Relaxed structures: ZrMn6GaPb5

In ZrMn6GaPb5, every Pb atom was replaced by Si or Sn. Each began in the structure of ZrMn6GaPb5, and the atoms and the lattice relaxed within its symmetry.

ZrMn6GaPb5 (P-6m2), spin-polarized, not the ground state, relaxed in r2SCAN (our DFT code):
{"group": "P-6m2", "cell": {"a": 5.754, "c": 9.316}, "sites": [["Ga", "1b", 0, 0, 0.5], ["Mn", "6n", 0.1631, 0.3263, 0.2529], ["Pb", "1a", 0, 0, 0], ["Pb", "1c", "1/3", "2/3", 0], ["Pb", "1d", "1/3", "2/3", 0.5], ["Pb", "2i", "2/3", "1/3", 0.3289], ["Zr", "1e", "2/3", "1/3", 0]]}

ZrMn6GaPb5 (P-6m2), spin-polarized, not the ground state, relaxed in optPBE-vdW (VASP):
{"group": "P-6m2", "cell": {"a": 5.516, "c": 9.196}, "sites": [["Ga", "1b", 0, 0, 0.5], ["Mn", "6n", 0.1614, 0.3227, 0.2529], ["Pb", "1a", 0, 0, 0], ["Pb", "1c", "1/3", "2/3", 0], ["Pb", "1d", "1/3", "2/3", 0.5], ["Pb", "2i", "2/3", "1/3", 0.3277], ["Zr", "1e", "2/3", "1/3", 0]]}

ZrMn6GaPb5 (P-6m2), spin-polarized, not the ground state, relaxed in HSE06 (our DFT code):
{"group": "P-6m2", "cell": {"a": 5.83, "c": 9.467}, "sites": [["Ga", "1b", 0, 0, 0.5], ["Mn", "6n", 0.1635, 0.327, 0.2519], ["Pb", "1a", 0, 0, 0], ["Pb", "1c", "1/3", "2/3", 0], ["Pb", "1d", "1/3", "2/3", 0.5], ["Pb", "2i", "2/3", "1/3", 0.3289], ["Zr", "1e", "2/3", "1/3", 0]]}

ZrMn6GaPb5 (P-6m2), spin-polarized, not the ground state, relaxed in HSE12s (our DFT code):
{"group": "P-6m2", "cell": {"a": 5.938, "c": 9.492}, "sites": [["Ga", "1b", 0, 0, 0.5], ["Mn", "6n", 0.1636, 0.3272, 0.2513], ["Pb", "1a", 0, 0, 0], ["Pb", "1c", "1/3", "2/3", 0], ["Pb", "1d", "1/3", "2/3", 0.5], ["Pb", "2i", "2/3", "1/3", 0.3282], ["Zr", "1e", "2/3", "1/3", 0]]}

ZrMn6GaPb5 (P-6m2), spin-polarized, not the ground state, relaxed in LDA (CP2K):
{"group": "P-6m2", "cell": {"a": 5.337, "c": 8.85}, "sites": [["Ga", "1b", 0, 0, 0.5], ["Mn", "6n", 0.1618, 0.3236, 0.253], ["Pb", "1a", 0, 0, 0], ["Pb", "1c", "1/3", "2/3", 0], ["Pb", "1d", "1/3", "2/3", 0.5], ["Pb", "2i", "2/3", "1/3", 0.3291], ["Zr", "1e", "2/3", "1/3", 0]]}

ZrMn6GaSi5 (P-6m2), spin-polarized, relaxed in r2SCAN (our DFT code):
{"group": "P-6m2", "cell": {"a": 4.986, "c": 7.991}, "sites": [["Ga", "1b", 0, 0, 0.5], ["Mn", "6n", 0.1678, 0.3356, 0.2458], ["Si", "1a", 0, 0, 0], ["Si", "1c", "1/3", "2/3", 0], ["Si", "1d", "1/3", "2/3", 0.5], ["Si", "2i", "2/3", "1/3", 0.3445], ["Zr", "1e", "2/3", "1/3", 0]]}

ZrMn6GaSi5 (P-6m2), spin-polarized, relaxed in optPBE-vdW (VASP):
{"group": "P-6m2", "cell": {"a": 4.999, "c": 7.969}, "sites": [["Ga", "1b", 0, 0, 0.5], ["Mn", "6n", 0.1679, 0.3359, 0.245], ["Si", "1a", 0, 0, 0], ["Si", "1c", "1/3", "2/3", 0], ["Si", "1d", "1/3", "2/3", 0.5], ["Si", "2i", "2/3", "1/3", 0.3454], ["Zr", "1e", "2/3", "1/3", 0]]}

ZrMn6GaSi5 (P-6m2), spin-polarized, relaxed in HSE12s (our DFT code) (doubtful):
{"group": "P-6m2", "cell": {"a": 5.391, "c": 8.284}, "sites": [["Ga", "1b", 0, 0, 0.5], ["Mn", "6n", 0.1672, 0.3344, 0.2441], ["Si", "1a", 0, 0, 0], ["Si", "1c", "1/3", "2/3", 0], ["Si", "1d", "1/3", "2/3", 0.5], ["Si", "2i", "2/3", "1/3", 0.3459], ["Zr", "1e", "2/3", "1/3", 0]]}

ZrMn6GaSn5 (P-6m2), spin-polarized, relaxed in r2SCAN (our DFT code):
{"group": "P-6m2", "cell": {"a": 5.549, "c": 9.02}, "sites": [["Ga", "1b", 0, 0, 0.5], ["Mn", "6n", 0.1648, 0.3297, 0.251], ["Sn", "1a", 0, 0, 0], ["Sn", "1c", "1/3", "2/3", 0], ["Sn", "1d", "1/3", "2/3", 0.5], ["Sn", "2i", "2/3", "1/3", 0.3328], ["Zr", "1e", "2/3", "1/3", 0]]}

ZrMn6GaSn5 (P-6m2), spin-polarized, relaxed in PBEsol (our DFT code):
{"group": "P-6m2", "cell": {"a": 5.282, "c": 8.731}, "sites": [["Ga", "1b", 0, 0, 0.5], ["Mn", "6n", 0.1642, 0.3284, 0.2507], ["Sn", "1a", 0, 0, 0], ["Sn", "1c", "1/3", "2/3", 0], ["Sn", "1d", "1/3", "2/3", 0.5], ["Sn", "2i", "2/3", "1/3", 0.3319], ["Zr", "1e", "2/3", "1/3", 0]]}

ZrMn6GaSn5 (P-6m2), spin-polarized, relaxed in optPBE-vdW (VASP):
{"group": "P-6m2", "cell": {"a": 5.378, "c": 8.889}, "sites": [["Ga", "1b", 0, 0, 0.5], ["Mn", "6n", 0.1641, 0.3283, 0.251], ["Sn", "1a", 0, 0, 0], ["Sn", "1c", "1/3", "2/3", 0], ["Sn", "1d", "1/3", "2/3", 0.5], ["Sn", "2i", "2/3", "1/3", 0.3309], ["Zr", "1e", "2/3", "1/3", 0]]}

ZrMn6GaSn5 (P-6m2), spin-polarized, relaxed in HSE06 (our DFT code):
{"group": "P-6m2", "cell": {"a": 5.659, "c": 9.15}, "sites": [["Ga", "1b", 0, 0, 0.5], ["Mn", "6n", 0.165, 0.3299, 0.2506], ["Sn", "1a", 0, 0, 0], ["Sn", "1c", "1/3", "2/3", 0], ["Sn", "1d", "1/3", "2/3", 0.5], ["Sn", "2i", "2/3", "1/3", 0.3338], ["Zr", "1e", "2/3", "1/3", 0]]}

ZrMn6GaSn5 (P-6m2), spin-polarized, relaxed in HSE12s (our DFT code):
{"group": "P-6m2", "cell": {"a": 5.766, "c": 9.198}, "sites": [["Ga", "1b", 0, 0, 0.5], ["Mn", "6n", 0.1648, 0.3296, 0.2501], ["Sn", "1a", 0, 0, 0], ["Sn", "1c", "1/3", "2/3", 0], ["Sn", "1d", "1/3", "2/3", 0.5], ["Sn", "2i", "2/3", "1/3", 0.3343], ["Zr", "1e", "2/3", "1/3", 0]]}

ZrMn6GaSn5 (P-6m2), spin-polarized, relaxed in LDA (CP2K):
{"group": "P-6m2", "cell": {"a": 5.235, "c": 8.65}, "sites": [["Ga", "1b", 0, 0, 0.5], ["Mn", "6n", 0.1638, 0.3276, 0.2515], ["Sn", "1a", 0, 0, 0], ["Sn", "1c", "1/3", "2/3", 0], ["Sn", "1d", "1/3", "2/3", 0.5], ["Sn", "2i", "2/3", "1/3", 0.3319], ["Zr", "1e", "2/3", "1/3", 0]]}

ZrMn6GaSn5 (P-6m2), held on the lattice of ZrMn6GaPb5, spin-polarized, relaxed in r2SCAN (our DFT code):
{"group": "P-6m2", "cell": {"a": 5.754, "c": 9.317}, "sites": [["Ga", "1b", 0, 0, 0.5], ["Mn", "6n", 0.1648, 0.3295, 0.2512], ["Sn", "1a", 0, 0, 0], ["Sn", "1c", "1/3", "2/3", 0], ["Sn", "1d", "1/3", "2/3", 0.5], ["Sn", "2i", "2/3", "1/3", 0.3291], ["Zr", "1e", "2/3", "1/3", 0]]}

ZrMn6GaSn5 (P-6m2), held on the lattice of ZrMn6GaPb5, spin-polarized, relaxed in PBEsol (our DFT code):
{"group": "P-6m2", "cell": {"a": 5.401, "c": 8.972}, "sites": [["Ga", "1b", 0, 0, 0.5], ["Mn", "6n", 0.1641, 0.3282, 0.2507], ["Sn", "1a", 0, 0, 0], ["Sn", "1c", "1/3", "2/3", 0], ["Sn", "1d", "1/3", "2/3", 0.5], ["Sn", "2i", "2/3", "1/3", 0.3292], ["Zr", "1e", "2/3", "1/3", 0]]}

ZrMn6GaSn5 (P-6m2), held on the lattice of ZrMn6GaPb5, spin-polarized, relaxed in optPBE-vdW (VASP):
{"group": "P-6m2", "cell": {"a": 5.514, "c": 9.193}, "sites": [["Ga", "1b", 0, 0, 0.5], ["Mn", "6n", 0.164, 0.3279, 0.251], ["Sn", "1a", 0, 0, 0], ["Sn", "1c", "1/3", "2/3", 0], ["Sn", "1d", "1/3", "2/3", 0.5], ["Sn", "2i", "2/3", "1/3", 0.3268], ["Zr", "1e", "2/3", "1/3", 0]]}

ZrMn6GaSn5 (P-6m2), held on the lattice of ZrMn6GaPb5, spin-polarized, relaxed in HSE06 (our DFT code):
{"group": "P-6m2", "cell": {"a": 5.828, "c": 9.471}, "sites": [["Ga", "1b", 0, 0, 0.5], ["Mn", "6n", 0.1649, 0.3297, 0.2497], ["Sn", "1a", 0, 0, 0], ["Sn", "1c", "1/3", "2/3", 0], ["Sn", "1d", "1/3", "2/3", 0.5], ["Sn", "2i", "2/3", "1/3", 0.3301], ["Zr", "1e", "2/3", "1/3", 0]]}

ZrMn6GaSn5 (P-6m2), held on the lattice of ZrMn6GaPb5, spin-polarized, relaxed in HSE12s (our DFT code):
{"group": "P-6m2", "cell": {"a": 5.94, "c": 9.493}, "sites": [["Ga", "1b", 0, 0, 0.5], ["Mn", "6n", 0.1647, 0.3294, 0.2498], ["Sn", "1a", 0, 0, 0], ["Sn", "1c", "1/3", "2/3", 0], ["Sn", "1d", "1/3", "2/3", 0.5], ["Sn", "2i", "2/3", "1/3", 0.3287], ["Zr", "1e", "2/3", "1/3", 0]]}
